Relaxed surfaces of SbPd5Au2Hg2 (Cmmm)

Miller indices refer to the conventional cell with roughly a = 4.1 Å, b = 20.3 Å, c = 4.1 Å. A slab's termination, or an adsorbate's site, needn't be the most stable one. Unless it was free, the lattice is the bulk crystal's, which may come from another functional.

A (010) slab (4 Au, 4 Hg, 10 Pd and 2 Sb atoms), relaxed in r2SCAN:
20
Lattice="4.1411 0 0 0 4.152 0 0 0 32.1082" pbc="T T F"
Hg 2.071 2.076 7.233
Au 0 0 7.272
Pd 2.071 0 9.211
Pd 0 2.076 9.208
Sb 0 0 11.08
Pd 2.071 2.076 11.068
Pd 2.071 0 12.935
Pd 0 2.076 12.944
Hg 2.071 2.076 14.841
Au 0 0 14.997
Au 0 2.076 17.111
Hg 2.071 0 17.267
Pd 0 0 19.165
Pd 2.071 2.076 19.173
Pd 2.071 0 21.04
Sb 0 2.076 21.029
Pd 0 0 22.9
Pd 2.071 2.076 22.897
Au 0 2.076 24.836
Hg 2.071 0 24.875
